Relaxed surfaces of LiHfAl6 (Fm-3m)

Miller indices refer to the conventional cell with roughly a = 8.1 Å. A slab's termination, or an adsorbate's site, needn't be the most stable one. Unless it was free, the lattice is the bulk crystal's, which may come from another functional.

A (111) slab (12 Al, 2 Hf and 2 Li atoms), relaxed in r2SCAN with the first 8 atoms held:
16
Lattice="5.7051 0 0 -2.8526 4.9408 0 0 0 21.9873" pbc="T T F"
Li 0 0 9.829
Al 2.853 0 9.829
Al -1.426 2.47 9.829
Al 1.426 2.47 9.829
Al 0 1.647 12.158
Hf 2.853 1.647 12.158
Al -1.426 4.117 12.158
Al 1.426 4.117 12.158
Al 1.428 0.824 7.312
Al 4.277 0.824 7.312
Al 2.853 3.292 7.312
Hf 0 3.294 7.65
Al 1.399 0.808 14.558
Al 4.306 0.808 14.558
Al 2.853 3.325 14.558
Li 0 3.294 15.034

A (111) slab (12 Al, 2 Hf and 2 Li atoms), relaxed in r2SCAN with the first 8 atoms held:
16
Lattice="5.7051 0 0 -2.8526 4.9408 0 0 0 21.9873" pbc="T T F"
Al 1.428 0.824 6.062
Al 4.277 0.824 6.062
Al 2.853 3.292 6.062
Hf 0 3.294 6.4
Li 0 0 8.579
Al 2.853 0 8.579
Al -1.426 2.47 8.579
Al 1.426 2.47 8.579
Hf 2.853 1.647 10.831
Al 0 1.66 11.063
Al -1.415 4.111 11.063
Al 1.415 4.111 11.063
Al 1.424 0.822 13.363
Al 4.281 0.822 13.363
Al 2.853 3.296 13.363
Li 0 3.294 13.95

A (111) slab (12 Al, 2 Hf and 2 Li atoms), relaxed in r2SCAN with the first 8 atoms held:
16
Lattice="5.7051 0 0 -2.8526 4.9408 0 0 0 21.9873" pbc="T T F"
Li 0 3.294 5.703
Al 1.399 0.808 6.18
Al 4.306 0.808 6.18
Al 2.853 3.325 6.18
Al 0 1.647 8.579
Hf 2.853 1.647 8.579
Al -1.426 4.117 8.579
Al 1.426 4.117 8.579
Al 2.853 0.034 10.922
Al 1.456 2.453 10.922
Al 4.249 2.453 10.922
Li 0 0 11.092
Hf 0 3.294 13.089
Al 1.435 0.828 13.461
Al 4.27 0.828 13.461
Al 2.853 3.284 13.461

A (111) slab with F added as an adsorbate (36 Al, 1 F, 6 Hf and 6 Li atoms), relaxed in r2SCAN with the first 24 atoms held:
49
Lattice="0 9.8816 0 -8.5577 4.9408 0 0 0 21.9873" pbc="T T F"
Al -1.428 0.824 6.062
Al -2.853 3.292 6.062
Al -7.13 5.765 6.062
Al -4.281 5.765 6.062
Al -1.425 5.765 6.062
Al -5.705 8.233 6.062
Al 0 8.233 6.062
Al -7.133 10.706 6.062
Al -4.277 10.706 6.062
Hf -5.705 3.294 6.4
Hf 0 3.294 6.4
Hf -2.853 8.235 6.4
Li 0 0 8.579
Al -4.279 2.47 8.579
Al -1.426 2.47 8.579
Al -5.705 4.941 8.579
Li -2.853 4.941 8.579
Al 0 4.941 8.579
Al -7.131 7.411 8.579
Al -4.279 7.411 8.579
Al -1.426 7.411 8.579
Li -5.705 9.882 8.579
Al -2.853 9.882 8.579
Al -7.131 12.352 8.579
Hf -2.853 1.656 10.804
Hf -5.698 6.592 10.844
Hf -8.55 11.523 10.804
Al -4.293 4.105 11.008
Al -7.149 9.052 11.008
Al -1.439 9.051 11.044
Al -0.007 1.66 11.052
Al -1.414 4.113 11.068
Al -2.843 6.61 11.093
Al -4.255 9.055 11.093
Al -5.703 11.541 11.068
Al -7.124 13.986 11.052
Al -2.866 3.318 13.34
Al -7.183 5.735 13.324
Al -4.275 5.73 13.315
Al -1.422 5.778 13.336
Al -0.031 8.217 13.335
Al -5.734 8.255 13.315
Al -7.117 10.681 13.34
Al -4.265 10.701 13.336
Al -1.457 10.688 13.335
Li -0.016 3.273 13.81
Li -5.731 13.172 13.808
Li -2.831 8.247 14.133
F -4.474 7.296 14.454

A (111) slab with F added as an adsorbate (36 Al, 1 F, 6 Hf and 6 Li atoms), relaxed in r2SCAN with the first 24 atoms held:
49
Lattice="0 9.8816 0 -8.5577 4.9408 0 0 0 21.9873" pbc="T T F"
Al -1.428 0.824 6.062
Al -2.853 3.292 6.062
Al -7.13 5.765 6.062
Al -4.281 5.765 6.062
Al -1.425 5.765 6.062
Al -5.705 8.233 6.062
Al 0 8.233 6.062
Al -7.133 10.706 6.062
Al -4.277 10.706 6.062
Hf -5.705 3.294 6.4
Hf 0 3.294 6.4
Hf -2.853 8.235 6.4
Li 0 0 8.579
Al -4.279 2.47 8.579
Al -1.426 2.47 8.579
Al -5.705 4.941 8.579
Li -2.853 4.941 8.579
Al 0 4.941 8.579
Al -7.131 7.411 8.579
Al -4.279 7.411 8.579
Al -1.426 7.411 8.579
Li -5.705 9.882 8.579
Al -2.853 9.882 8.579
Al -7.131 12.352 8.579
Hf -2.87 1.657 10.835
Hf -5.718 6.564 10.844
Hf -8.544 11.552 10.844
Al -7.133 4.118 10.922
Al -0.031 1.665 10.982
Al -1.457 9.076 10.982
Al -4.282 4.117 11.071
Al -1.419 4.134 11.078
Al -2.843 6.606 11.08
Al -7.142 9.041 11.08
Al -4.289 9.044 11.078
Al -5.706 11.532 11.071
Al -1.468 0.848 13.298
Al -7.226 5.962 13.287
Al -0.219 8.218 13.287
Al -2.836 3.326 13.381
Al -4.21 5.806 13.351
Al -1.399 5.78 13.412
Al -5.705 8.204 13.412
Al -7.134 10.624 13.351
Al -4.298 10.674 13.381
Li -5.649 3.261 13.754
Li -0.023 3.333 14.138
F -7.251 4.186 14.112
Li -2.899 8.235 14.138

A (111) slab with F added as an adsorbate (36 Al, 1 F, 6 Hf and 6 Li atoms), relaxed in r2SCAN with the first 24 atoms held:
49
Lattice="0 9.8816 0 -8.5577 4.9408 0 0 0 21.9873" pbc="T T F"
Al -1.428 0.824 6.062
Al -2.853 3.292 6.062
Al -7.13 5.765 6.062
Al -4.281 5.765 6.062
Al -1.425 5.765 6.062
Al -5.705 8.233 6.062
Al 0 8.233 6.062
Al -7.133 10.706 6.062
Al -4.277 10.706 6.062
Hf -5.705 3.294 6.4
Hf 0 3.294 6.4
Hf -2.853 8.235 6.4
Li 0 0 8.579
Al -4.279 2.47 8.579
Al -1.426 2.47 8.579
Al -5.705 4.941 8.579
Li -2.853 4.941 8.579
Al 0 4.941 8.579
Al -7.131 7.411 8.579
Al -4.279 7.411 8.579
Al -1.426 7.411 8.579
Li -5.705 9.882 8.579
Al -2.853 9.882 8.579
Al -7.131 12.352 8.579
Hf -8.553 11.54 10.796
Hf -2.86 11.518 10.796
Hf -5.686 6.576 10.867
Al -0.009 1.658 11.007
Al -7.145 9.06 11.007
Al -7.111 4.106 11.052
Al -4.287 4.087 11.09
Al -1.412 4.109 11.051
Al -2.831 6.609 11.09
Al -4.259 9.046 11.052
Al -1.437 9.059 11.061
Al -5.711 11.538 11.061
Al -1.438 0.846 13.315
Al -2.847 3.237 13.316
Al -7.231 5.819 13.278
Al -1.374 5.788 13.316
Al -5.802 8.294 13.278
Al -7.157 10.705 13.315
Al -4.312 10.682 13.346
Al -8.554 13.215 13.346
Al -4.121 5.673 13.401
Li -2.827 8.264 13.883
Li -5.718 13.139 13.883
Li -0.021 3.306 14.019
F -4.573 5.934 15.021
